Relaxed crystal structures

Cd4BeS5 (I-4), relaxed in r2SCANh:
{"group": "I-4", "cell": {"a": 8.912, "c": 5.681}, "sites": [["Cd", "8g", 0.1045, 0.2902, 0.4999], ["Be", "2a", 0, 0, 0], ["S", "2c", 0, 0.5, 0.25], ["S", "8g", 0.0838, 0.8216, 0.7859]]}

Cd16Be3SnS20 (I-4), relaxed in r2SCANh:
{"group": "I-4", "cell": {"a": 12.782, "c": 11.527}, "sites": [["Sn", "2a", 0, 0, 0], ["Be", "2b", 0, 0, 0.5], ["Be", "2c", 0, 0.5, 0.25], ["Be", "2d", 0, 0.5, 0.75], ["Cd", "8g", 0.2025, 0.097, 0.2625], ["Cd", "8g", 0.2077, 0.097, 0.7347], ["Cd", "8g", 0.6985, 0.1007, 0.4989], ["Cd", "8g", 0.6866, 0.0871, 1.0013], ["S", "8g", 0.2385, 0.244, 0.1187], ["S", "8g", 0.0601, 0.1614, 0.8616], ["S", "8g", 0.0466, 0.1328, 0.3958], ["S", "8g", 0.5384, 0.1293, 0.1389], ["S", "8g", 0.5501, 0.1302, 0.6457]]}

Cd15Be4InS20 (P1), relaxed in r2SCANh:
{"group": "P1", "cell": {"a": 12.676, "b": 12.579, "c": 11.396, "alpha": 89.66, "beta": 89.79, "gamma": 90.09}, "sites": [["In", "1a", 0.196, 0.059, 0.272], ["In", "1a", 0.6975, 0.5921, 0.7499], ["Cd", "1a", 0.1982, 0.0927, 0.7487], ["Cd", "1a", 0.6972, 0.5921, 0.2515], ["Cd", "1a", 0.6956, 0.0929, 0.4988], ["Cd", "1a", 0.6992, 0.0921, -0.0019], ["Cd", "1a", 0.1984, 0.5929, 0.4997], ["Cd", "1a", 0.1968, 0.592, 0.0005], ["Cd", "1a", 0.8112, 0.9039, 0.247], ["Cd", "1a", 0.7962, 0.9051, 0.7495], ["Cd", "1a", 0.3004, 0.4011, 0.2481], ["Cd", "1a", 0.2989, 0.4076, 0.7534], ["Cd", "1a", 0.3044, 0.9059, 0.9984], ["Cd", "1a", 0.3032, 0.9147, 0.4918], ["Cd", "1a", 0.8024, 0.4045, 0.0057], ["Cd", "1a", 0.805, 0.4046, 0.4987], ["Cd", "1a", 0.0975, 0.8064, 0.2485], ["Cd", "1a", 0.0958, 0.8047, 0.7494], ["Cd", "1a", 0.5887, 0.3023, 0.2506], ["Cd", "1a", 0.5917, 0.3011, 0.76], ["Cd", "1a", 0.5927, 0.8045, 0.0049], ["Cd", "1a", 0.5888, 0.8059, 0.498], ["Cd", "1a", 0.096, 0.2958, 1.0061], ["Cd", "1a", 0.0927, 0.3048, 0.5012], ["Cd", "1a", 0.9017, 0.1967, 0.2486], ["Cd", "1a", 0.9065, 0.196, 0.7476], ["Cd", "1a", 0.4061, 0.6959, 0.2498], ["Cd", "1a", 0.4062, 0.7004, 0.7461], ["Cd", "1a", 0.4014, 0.194, 1.0082], ["Cd", "1a", 0.4136, 0.2056, 0.509], ["Cd", "1a", 0.9092, 0.6992, 0.0023], ["Cd", "1a", 0.9115, 0.6962, 0.4991], ["Be", "1a", 0.9968, -0.0033, 0.9891], ["Be", "1a", 0.9964, 1.0027, 0.503], ["Be", "1a", 0.4992, 0.4964, 0.001], ["Be", "1a", 0.4977, 0.5043, 0.4999], ["Be", "1a", 0.5114, 1.0014, 0.253], ["Be", "1a", 0.4993, 0.0015, 0.7513], ["Be", "1a", 0.0003, 0.5001, 0.25], ["Be", "1a", 0, 0.4991, 0.7488], ["S", "1a", 0.2452, 0.2357, 0.1383], ["S", "1a", 0.2502, 0.2525, 0.625], ["S", "1a", 0.7503, 0.7481, 0.124], ["S", "1a", 0.7472, 0.7442, 0.6236], ["S", "1a", 0.7452, 0.2522, 0.3746], ["S", "1a", 0.7526, 0.2516, 0.876], ["S", "1a", 0.2518, 0.7506, 0.3757], ["S", "1a", 0.2519, 0.7477, 0.8731], ["S", "1a", 0.0322, 0.1385, 0.4009], ["S", "1a", 0.0465, 0.1311, 0.8883], ["S", "1a", 0.5476, 0.6331, 0.3933], ["S", "1a", 0.55, 0.6309, 0.8892], ["S", "1a", 0.5512, 0.1315, 0.1404], ["S", "1a", 0.5522, 0.1333, 0.6488], ["S", "1a", 0.0475, 0.6317, 0.1433], ["S", "1a", 0.0485, 0.6309, 0.6442], ["S", "1a", 0.9561, 0.8686, 0.3944], ["S", "1a", 0.9474, 0.8656, 0.8841], ["S", "1a", 0.4527, 0.3747, 0.3937], ["S", "1a", 0.4487, 0.3673, 0.8966], ["S", "1a", 0.4527, 0.8704, 0.1455], ["S", "1a", 0.4519, 0.8722, 0.6414], ["S", "1a", 0.9534, 0.369, 0.1432], ["S", "1a", 0.9515, 0.3705, 0.644], ["S", "1a", 0.1245, 0.9411, 0.085], ["S", "1a", 0.1317, 0.9548, 0.6048], ["S", "1a", 0.6301, 0.4533, 0.1073], ["S", "1a", 0.6324, 0.4539, 0.6118], ["S", "1a", 0.6425, 0.9496, 0.3546], ["S", "1a", 0.6285, 0.9516, 0.8582], ["S", "1a", 0.1314, 0.4542, 0.3564], ["S", "1a", 0.1269, 0.4508, 0.8609], ["S", "1a", 0.8703, 0.0464, 0.1028], ["S", "1a", 0.8639, 0.0446, 0.6092], ["S", "1a", 0.3692, 0.5461, 0.1062], ["S", "1a", 0.3689, 0.5474, 0.6091], ["S", "1a", 0.3974, 0.0547, 0.3693], ["S", "1a", 0.3688, 0.0489, 0.857], ["S", "1a", 0.8688, 0.5475, 0.3571], ["S", "1a", 0.864, 0.5479, 0.8567]]}

Cd15Be4GaS20 (P1), relaxed in r2SCANh:
{"group": "P1", "cell": {"a": 12.617, "b": 12.561, "c": 11.352, "alpha": 89.65, "beta": 89.75, "gamma": 90.22}, "sites": [["Ga", "1a", 0.1961, 0.0603, 0.271], ["Ga", "1a", 0.6971, 0.5928, 0.7485], ["Cd", "1a", 0.1987, 0.0929, 0.7481], ["Cd", "1a", 0.6968, 0.5918, 0.2513], ["Cd", "1a", 0.6957, 0.093, 0.5], ["Cd", "1a", 0.6988, 0.092, -0.002], ["Cd", "1a", 0.1975, 0.5938, 0.4986], ["Cd", "1a", 0.1968, 0.5919, 0.0002], ["Cd", "1a", 0.8106, 0.9039, 0.247], ["Cd", "1a", 0.7975, 0.9021, 0.7505], ["Cd", "1a", 0.3025, 0.4005, 0.2478], ["Cd", "1a", 0.2959, 0.4084, 0.7536], ["Cd", "1a", 0.3029, 0.9075, 1.0014], ["Cd", "1a", 0.3032, 0.916, 0.4893], ["Cd", "1a", 0.8015, 0.4055, 0.0023], ["Cd", "1a", 0.8034, 0.407, 0.5022], ["Cd", "1a", 0.0948, 0.8056, 0.2469], ["Cd", "1a", 0.0987, 0.8043, 0.7495], ["Cd", "1a", 0.5896, 0.3021, 0.2519], ["Cd", "1a", 0.5918, 0.3041, 0.7601], ["Cd", "1a", 0.5935, 0.8024, 0.0012], ["Cd", "1a", 0.5898, 0.805, 0.5012], ["Cd", "1a", 0.0969, 0.2947, 1.0087], ["Cd", "1a", 0.0928, 0.3025, 0.4968], ["Cd", "1a", 0.9023, 0.197, 0.2495], ["Cd", "1a", 0.9071, 0.1945, 0.7471], ["Cd", "1a", 0.4061, 0.6965, 0.2491], ["Cd", "1a", 0.4103, 0.7011, 0.7468], ["Cd", "1a", 0.3996, 0.1939, 1.011], ["Cd", "1a", 0.4129, 0.2044, 0.5075], ["Cd", "1a", 0.9054, 0.6964, -0.0025], ["Cd", "1a", 0.9079, 0.6953, 0.5025], ["Be", "1a", 0.9978, -0.0032, 0.9911], ["Be", "1a", 0.9972, 1.0016, 0.5015], ["Be", "1a", 0.5012, 0.4955, -0.0016], ["Be", "1a", 0.498, 0.5071, 0.5029], ["Be", "1a", 0.5109, 1.001, 0.2538], ["Be", "1a", 0.4993, 0.0029, 0.7514], ["Be", "1a", -0.0005, 0.5004, 0.2489], ["Be", "1a", -0.0032, 0.4986, 0.7468], ["S", "1a", 0.2437, 0.2326, 0.1436], ["S", "1a", 0.2496, 0.2531, 0.6242], ["S", "1a", 0.7498, 0.7479, 0.1237], ["S", "1a", 0.7431, 0.7358, 0.6332], ["S", "1a", 0.746, 0.2535, 0.3774], ["S", "1a", 0.7527, 0.2508, 0.8749], ["S", "1a", 0.2505, 0.7516, 0.3737], ["S", "1a", 0.2548, 0.748, 0.8745], ["S", "1a", 0.0364, 0.135, 0.3961], ["S", "1a", 0.0471, 0.1308, 0.8889], ["S", "1a", 0.5474, 0.634, 0.3939], ["S", "1a", 0.5603, 0.6277, 0.8807], ["S", "1a", 0.5515, 0.1317, 0.1414], ["S", "1a", 0.552, 0.1354, 0.6492], ["S", "1a", 0.0449, 0.6317, 0.1403], ["S", "1a", 0.0479, 0.6309, 0.6448], ["S", "1a", 0.9545, 0.8664, 0.3957], ["S", "1a", 0.9499, 0.8649, 0.8851], ["S", "1a", 0.4548, 0.3761, 0.3966], ["S", "1a", 0.4468, 0.3668, 0.8965], ["S", "1a", 0.4546, 0.8698, 0.1441], ["S", "1a", 0.4512, 0.8739, 0.6413], ["S", "1a", 0.9515, 0.3698, 0.1421], ["S", "1a", 0.9526, 0.3686, 0.6424], ["S", "1a", 0.1251, 0.9465, 0.0915], ["S", "1a", 0.1324, 0.9544, 0.604], ["S", "1a", 0.63, 0.4527, 0.1071], ["S", "1a", 0.6358, 0.4636, 0.6208], ["S", "1a", 0.6422, 0.9491, 0.3566], ["S", "1a", 0.629, 0.9518, 0.8571], ["S", "1a", 0.1317, 0.4548, 0.3546], ["S", "1a", 0.123, 0.451, 0.862], ["S", "1a", 0.8697, 0.0466, 0.1031], ["S", "1a", 0.8646, 0.0423, 0.6089], ["S", "1a", 0.371, 0.5465, 0.1041], ["S", "1a", 0.3678, 0.5489, 0.6101], ["S", "1a", 0.394, 0.0556, 0.3657], ["S", "1a", 0.3687, 0.0494, 0.8581], ["S", "1a", 0.8682, 0.5478, 0.3576], ["S", "1a", 0.8526, 0.549, 0.8477]]}

Cd31Be7Ga2S40 (P1), relaxed in r2SCANh:
{"group": "P1", "cell": {"a": 12.701, "b": 12.574, "c": 11.412, "alpha": 89.64, "beta": 89.67, "gamma": 89.93}, "sites": [["Ga", "1a", 0.1981, 0.0562, 0.2695], ["Ga", "1a", 0.0004, 0.4999, 0.7525], ["Cd", "1a", 0.6895, 0.5939, 0.7485], ["Cd", "1a", 0.1998, 0.0938, 0.748], ["Cd", "1a", 0.6968, 0.5938, 0.2508], ["Cd", "1a", 0.6953, 0.0928, 0.4989], ["Cd", "1a", 0.6977, 0.092, 0.9974], ["Cd", "1a", 0.2043, 0.5933, 0.4931], ["Cd", "1a", 0.1995, 0.5964, 0.0065], ["Cd", "1a", 0.8087, 0.9073, 0.2473], ["Cd", "1a", 0.7957, 0.9041, 0.7454], ["Cd", "1a", 0.2997, 0.396, 0.2481], ["Cd", "1a", 0.3085, 0.4062, 0.7501], ["Cd", "1a", 0.303, 0.907, 0], ["Cd", "1a", 0.3062, 0.915, 0.4928], ["Cd", "1a", 0.8008, 0.4037, 0.0082], ["Cd", "1a", 0.7959, 0.4072, 0.4951], ["Cd", "1a", 0.0983, 0.8103, 0.2471], ["Cd", "1a", 0.0967, 0.812, 0.7518], ["Cd", "1a", 0.5889, 0.3018, 0.2507], ["Cd", "1a", 0.5921, 0.303, 0.7574], ["Cd", "1a", 0.5909, 0.8028, 0.0033], ["Cd", "1a", 0.5915, 0.805, 0.4994], ["Cd", "1a", 0.0968, 0.2892, 0.014], ["Cd", "1a", 0.097, 0.3004, 0.4946], ["Cd", "1a", 0.9043, 0.1958, 0.2491], ["Cd", "1a", 0.9038, 0.1913, 0.7503], ["Cd", "1a", 0.4077, 0.6968, 0.2497], ["Cd", "1a", 0.4073, 0.7001, 0.7495], ["Cd", "1a", 0.4004, 0.1929, 0.0093], ["Cd", "1a", 0.4149, 0.2035, 0.5076], ["Cd", "1a", 0.9097, 0.704, 0.006], ["Cd", "1a", 0.9054, 0.7007, 0.4944], ["Be", "1a", 0.9966, 0.9978, 0.9894], ["Be", "1a", 0.9986, 0.0041, 0.4997], ["Be", "1a", 0.4979, 0.4992, 0.0021], ["Be", "1a", 0.4995, 0.5018, 0.4992], ["Be", "1a", 0.5086, 0.002, 0.2534], ["Be", "1a", 0.5, 0.0007, 0.7514], ["Be", "1a", 0.0003, 0.5008, 0.2501], ["S", "1a", 0.2448, 0.2282, 0.1436], ["S", "1a", 0.2511, 0.2535, 0.6243], ["S", "1a", 0.7493, 0.7508, 0.1249], ["S", "1a", 0.7485, 0.7465, 0.6211], ["S", "1a", 0.7465, 0.2504, 0.3723], ["S", "1a", 0.7519, 0.2526, 0.8759], ["S", "1a", 0.2522, 0.754, 0.3735], ["S", "1a", 0.2499, 0.7488, 0.8736], ["S", "1a", 0.0402, 0.1353, 0.3934], ["S", "1a", 0.0472, 0.1317, 0.8874], ["S", "1a", 0.5475, 0.6329, 0.3931], ["S", "1a", 0.5441, 0.6314, 0.8948], ["S", "1a", 0.5503, 0.1316, 0.1406], ["S", "1a", 0.5521, 0.1328, 0.6491], ["S", "1a", 0.0477, 0.6336, 0.1449], ["S", "1a", 0.0522, 0.6397, 0.6365], ["S", "1a", 0.9566, 0.8714, 0.3913], ["S", "1a", 0.9464, 0.8681, 0.8837], ["S", "1a", 0.4514, 0.373, 0.3926], ["S", "1a", 0.4503, 0.3661, 0.8992], ["S", "1a", 0.4521, 0.8712, 0.145], ["S", "1a", 0.4524, 0.8712, 0.6423], ["S", "1a", 0.9539, 0.3695, 0.1435], ["S", "1a", 0.949, 0.3631, 0.6358], ["S", "1a", 0.1245, 0.9466, 0.087], ["S", "1a", 0.1332, 0.9569, 0.6028], ["S", "1a", 0.6294, 0.454, 0.1088], ["S", "1a", 0.6285, 0.4514, 0.6083], ["S", "1a", 0.6397, 0.9508, 0.355], ["S", "1a", 0.6292, 0.9514, 0.8578], ["S", "1a", 0.1314, 0.4544, 0.3559], ["S", "1a", 0.1381, 0.4465, 0.8682], ["S", "1a", 0.8693, 0.0481, 0.1015], ["S", "1a", 0.8657, 0.0456, 0.6062], ["S", "1a", 0.3678, 0.5437, 0.1109], ["S", "1a", 0.3697, 0.5491, 0.6079], ["S", "1a", 0.3916, 0.0555, 0.3664], ["S", "1a", 0.3687, 0.0486, 0.8571], ["S", "1a", 0.8687, 0.5478, 0.3566], ["S", "1a", 0.8602, 0.552, 0.8647]]}

Cd27Be6Ga2S35 (P1), relaxed in r2SCANh:
{"group": "P1", "cell": {"a": 10.602, "b": 10.628, "c": 14.408, "alpha": 84.36, "beta": 98.03, "gamma": 94.18}, "sites": [["Ga", "1a", 0.2939, 0.901, 0.202], ["Ga", "1a", 0.7126, 0.4275, 0.8576], ["Cd", "1a", 0.5478, 0.491, 0.3663], ["Cd", "1a", 0.8358, 0.0586, 0.5019], ["Cd", "1a", 0.1155, 0.6281, 0.6482], ["Cd", "1a", 0.3906, 0.1941, 0.7919], ["Cd", "1a", 0.6849, 0.7794, 0.9383], ["Cd", "1a", 0.9767, 0.3404, 0.086], ["Cd", "1a", 0.0301, 0.6663, 0.9237], ["Cd", "1a", 0.3104, 0.2257, 0.0636], ["Cd", "1a", 0.5938, 0.8106, 0.2132], ["Cd", "1a", 0.896, 0.3806, 0.3455], ["Cd", "1a", 0.1746, 0.9439, 0.4803], ["Cd", "1a", 0.4474, 0.5143, 0.6316], ["Cd", "1a", 0.736, 0.0822, 0.7687], ["Cd", "1a", 0.3294, 0.8836, 0.9776], ["Cd", "1a", 0.6162, 0.4506, 0.1226], ["Cd", "1a", 0.9234, 0.0226, 0.2557], ["Cd", "1a", 0.1961, 0.5913, 0.3977], ["Cd", "1a", 0.4788, 0.165, 0.5391], ["Cd", "1a", 0.769, 0.7424, 0.6861], ["Cd", "1a", 0.0539, 0.303, 0.8235], ["Cd", "1a", 0.9482, 0.6966, 0.1726], ["Cd", "1a", 0.2432, 0.2494, 0.3142], ["Cd", "1a", 0.5324, 0.8357, 0.4693], ["Cd", "1a", 0.813, 0.4018, 0.5933], ["Cd", "1a", 0.0929, 0.9747, 0.7393], ["Cd", "1a", 0.3688, 0.5519, 0.886], ["Cd", "1a", 0.662, 0.1166, 0.0375], ["Be", "1a", 0.9905, 0.0077, 0.9912], ["Be", "1a", 0.2806, 0.5695, 0.1478], ["Be", "1a", 0.5857, 0.1469, 0.2933], ["Be", "1a", 0.8625, 0.7168, 0.4282], ["Be", "1a", 0.1446, 0.2824, 0.5686], ["Be", "1a", 0.424, 0.8575, 0.7148], ["S", "1a", 0.1615, 0.0207, 0.308], ["S", "1a", 0.4306, 0.6126, 0.4656], ["S", "1a", 0.7143, 0.1789, 0.6021], ["S", "1a", 0.0014, 0.7472, 0.7521], ["S", "1a", 0.2856, 0.3239, 0.8927], ["S", "1a", 0.5655, 0.8933, 0.0394], ["S", "1a", 0.8529, 0.4696, 0.1748], ["S", "1a", 0.9629, 0.0777, 0.8459], ["S", "1a", 0.2568, 0.6492, 1.0026], ["S", "1a", 0.5413, 0.2196, 0.1452], ["S", "1a", 0.8303, 0.796, 0.2851], ["S", "1a", 0.1241, 0.3579, 0.4255], ["S", "1a", 0.3998, 0.9357, 0.5728], ["S", "1a", 0.6855, 0.508, 0.7034], ["S", "1a", 0.8992, 0.1103, 0.0808], ["S", "1a", 0.1801, 0.6707, 0.2277], ["S", "1a", 0.4829, 0.2569, 0.3708], ["S", "1a", 0.7717, 0.8226, 0.516], ["S", "1a", 0.0487, 0.3918, 0.6524], ["S", "1a", 0.3292, 0.9599, 0.8009], ["S", "1a", 0.6095, 0.542, 0.9467], ["S", "1a", 0.1829, 0.021, 0.0383], ["S", "1a", 0.4827, 0.587, 0.1988], ["S", "1a", 0.7881, 0.1606, 0.3357], ["S", "1a", 0.0615, 0.7225, 0.4806], ["S", "1a", 0.3438, 0.2925, 0.6245], ["S", "1a", 0.6246, 0.8625, 0.7675], ["S", "1a", 0.9259, 0.4378, 0.9128], ["S", "1a", 0.9162, 0.8126, 0.0068], ["S", "1a", 0.2089, 0.376, 0.153], ["S", "1a", 0.5174, 0.9612, 0.3143], ["S", "1a", 0.7831, 0.5256, 0.4341], ["S", "1a", 0.0691, 0.0905, 0.5754], ["S", "1a", 0.3478, 0.6646, 0.7224], ["S", "1a", 0.6276, 0.2235, 0.8662]]}

Cd27Be6Ga2S35 (P1), relaxed in HSEsol:
{"group": "P1", "cell": {"a": 10.508, "b": 10.532, "c": 14.285, "alpha": 84.34, "beta": 98.06, "gamma": 94.13}, "sites": [["Ga", "1a", 0.2956, 0.8994, 0.2009], ["Ga", "1a", 0.7128, 0.4277, 0.8577], ["Cd", "1a", 0.5476, 0.4907, 0.3665], ["Cd", "1a", 0.8357, 0.0586, 0.5022], ["Cd", "1a", 0.1155, 0.6282, 0.6485], ["Cd", "1a", 0.3909, 0.1942, 0.792], ["Cd", "1a", 0.6849, 0.7798, 0.9385], ["Cd", "1a", 0.9768, 0.3406, 0.0861], ["Cd", "1a", 0.0303, 0.6667, 0.9236], ["Cd", "1a", 0.3107, 0.226, 0.0637], ["Cd", "1a", 0.5943, 0.8105, 0.2131], ["Cd", "1a", 0.896, 0.3803, 0.3456], ["Cd", "1a", 0.1747, 0.9441, 0.4801], ["Cd", "1a", 0.4475, 0.5145, 0.6316], ["Cd", "1a", 0.7363, 0.0824, 0.7687], ["Cd", "1a", 0.3296, 0.8838, 0.9774], ["Cd", "1a", 0.6165, 0.4511, 0.1227], ["Cd", "1a", 0.9242, 0.0227, 0.2558], ["Cd", "1a", 0.196, 0.5914, 0.398], ["Cd", "1a", 0.479, 0.1652, 0.5392], ["Cd", "1a", 0.769, 0.7426, 0.6859], ["Cd", "1a", 0.0544, 0.3033, 0.8238], ["Cd", "1a", 0.948, 0.6965, 0.1725], ["Cd", "1a", 0.2429, 0.249, 0.3142], ["Cd", "1a", 0.532, 0.8357, 0.4689], ["Cd", "1a", 0.8131, 0.402, 0.5934], ["Cd", "1a", 0.093, 0.9748, 0.7393], ["Cd", "1a", 0.3688, 0.5518, 0.8862], ["Cd", "1a", 0.6621, 0.1167, 0.0376], ["Be", "1a", 0.9903, 0.0079, 0.9912], ["Be", "1a", 0.2809, 0.5695, 0.1478], ["Be", "1a", 0.586, 0.1474, 0.293], ["Be", "1a", 0.8624, 0.7168, 0.4281], ["Be", "1a", 0.1447, 0.2825, 0.5687], ["Be", "1a", 0.4242, 0.8576, 0.7148], ["S", "1a", 0.1622, 0.0201, 0.3077], ["S", "1a", 0.4305, 0.6126, 0.4656], ["S", "1a", 0.7145, 0.1792, 0.6022], ["S", "1a", 0.0014, 0.7475, 0.7522], ["S", "1a", 0.286, 0.3238, 0.893], ["S", "1a", 0.5655, 0.8936, 0.0395], ["S", "1a", 0.8531, 0.4696, 0.175], ["S", "1a", 0.9634, 0.0781, 0.8459], ["S", "1a", 0.257, 0.6496, 0.0025], ["S", "1a", 0.5416, 0.2202, 0.145], ["S", "1a", 0.8303, 0.7963, 0.2849], ["S", "1a", 0.1242, 0.3581, 0.4253], ["S", "1a", 0.3999, 0.936, 0.5725], ["S", "1a", 0.6855, 0.5086, 0.7028], ["S", "1a", 0.8994, 0.1106, 0.0812], ["S", "1a", 0.1798, 0.6707, 0.2279], ["S", "1a", 0.4827, 0.2568, 0.3708], ["S", "1a", 0.7713, 0.8228, 0.5159], ["S", "1a", 0.0487, 0.392, 0.6527], ["S", "1a", 0.3291, 0.9601, 0.8011], ["S", "1a", 0.6092, 0.5428, 0.9471], ["S", "1a", 0.1834, 0.0212, 0.0389], ["S", "1a", 0.483, 0.5872, 0.1991], ["S", "1a", 0.7886, 0.1603, 0.3359], ["S", "1a", 0.0618, 0.7227, 0.4809], ["S", "1a", 0.3441, 0.2927, 0.6247], ["S", "1a", 0.6251, 0.8627, 0.7676], ["S", "1a", 0.927, 0.4382, 0.9132], ["S", "1a", 0.9163, 0.8126, 0.0069], ["S", "1a", 0.209, 0.3759, 0.1531], ["S", "1a", 0.5167, 0.9612, 0.3137], ["S", "1a", 0.7829, 0.5253, 0.434], ["S", "1a", 0.0691, 0.0902, 0.5753], ["S", "1a", 0.3478, 0.6644, 0.7225], ["S", "1a", 0.6276, 0.2227, 0.8663]]}

Tl2Cd27Be6S35 (P1), relaxed in r2SCANh:
{"group": "P1", "cell": {"a": 10.645, "b": 10.703, "c": 14.502, "alpha": 84.08, "beta": 98.09, "gamma": 94.19}, "sites": [["Tl", "1a", 0.2837, 0.8982, 0.2064], ["Tl", "1a", 0.7138, 0.4257, 0.8588], ["Cd", "1a", 0.5484, 0.4892, 0.369], ["Cd", "1a", 0.8362, 0.0607, 0.5016], ["Cd", "1a", 0.1134, 0.6278, 0.6501], ["Cd", "1a", 0.3877, 0.1891, 0.7899], ["Cd", "1a", 0.6851, 0.7855, 0.9395], ["Cd", "1a", 0.9828, 0.338, 0.0902], ["Cd", "1a", 0.0334, 0.6699, 0.9252], ["Cd", "1a", 0.3161, 0.2252, 0.06], ["Cd", "1a", 0.6009, 0.8054, 0.2152], ["Cd", "1a", 0.8987, 0.3842, 0.344], ["Cd", "1a", 0.1718, 0.9462, 0.4879], ["Cd", "1a", 0.4427, 0.5143, 0.6283], ["Cd", "1a", 0.7344, 0.0769, 0.7658], ["Cd", "1a", 0.3326, 0.8812, 0.9716], ["Cd", "1a", 0.6138, 0.4504, 0.1265], ["Cd", "1a", 0.9179, 0.0258, 0.2579], ["Cd", "1a", 0.1953, 0.5935, 0.4017], ["Cd", "1a", 0.4786, 0.1649, 0.5389], ["Cd", "1a", 0.7688, 0.7439, 0.6822], ["Cd", "1a", 0.0607, 0.2997, 0.8242], ["Cd", "1a", 0.9451, 0.693, 0.1702], ["Cd", "1a", 0.243, 0.2574, 0.3178], ["Cd", "1a", 0.5322, 0.8369, 0.4673], ["Cd", "1a", 0.8152, 0.4, 0.5893], ["Cd", "1a", 0.0896, 0.9734, 0.7422], ["Cd", "1a", 0.3651, 0.555, 0.8856], ["Cd", "1a", 0.6662, 0.1122, 0.0421], ["Be", "1a", 0.9934, 0.0082, 0.9903], ["Be", "1a", 0.2807, 0.5621, 0.149], ["Be", "1a", 0.5877, 0.1487, 0.2932], ["Be", "1a", 0.864, 0.718, 0.4283], ["Be", "1a", 0.1438, 0.2831, 0.5705], ["Be", "1a", 0.4242, 0.8549, 0.7123], ["S", "1a", 0.1496, 0.0356, 0.3207], ["S", "1a", 0.4303, 0.6149, 0.4637], ["S", "1a", 0.7138, 0.1789, 0.6015], ["S", "1a", -0.0007, 0.7467, 0.7531], ["S", "1a", 0.2922, 0.3257, 0.8899], ["S", "1a", 0.5646, 0.8922, 0.0429], ["S", "1a", 0.8512, 0.4663, 0.1728], ["S", "1a", 0.9597, 0.0791, 0.8453], ["S", "1a", 0.2584, 0.6501, 1.0048], ["S", "1a", 0.5444, 0.2193, 0.1453], ["S", "1a", 0.8357, 0.7958, 0.2847], ["S", "1a", 0.1232, 0.3613, 0.4292], ["S", "1a", 0.4013, 0.9353, 0.5715], ["S", "1a", 0.6829, 0.5131, 0.6888], ["S", "1a", 0.9038, 0.109, 0.0822], ["S", "1a", 0.1689, 0.6435, 0.2291], ["S", "1a", 0.4831, 0.2563, 0.371], ["S", "1a", 0.7723, 0.8256, 0.5135], ["S", "1a", 0.0488, 0.3921, 0.6539], ["S", "1a", 0.3275, 0.9559, 0.7966], ["S", "1a", 0.6012, 0.5531, 0.9551], ["S", "1a", 0.1883, 0.027, 0.0226], ["S", "1a", 0.4821, 0.5863, 0.2025], ["S", "1a", 0.7882, 0.166, 0.3371], ["S", "1a", 0.0619, 0.7244, 0.4832], ["S", "1a", 0.3436, 0.2916, 0.6239], ["S", "1a", 0.6245, 0.858, 0.7669], ["S", "1a", 0.9481, 0.4381, 0.9189], ["S", "1a", 0.9175, 0.8143, 0.0067], ["S", "1a", 0.216, 0.3688, 0.152], ["S", "1a", 0.5299, 0.9612, 0.313], ["S", "1a", 0.7846, 0.5274, 0.432], ["S", "1a", 0.0666, 0.0925, 0.5801], ["S", "1a", 0.3469, 0.6632, 0.7209], ["S", "1a", 0.6208, 0.2018, 0.8681]]}
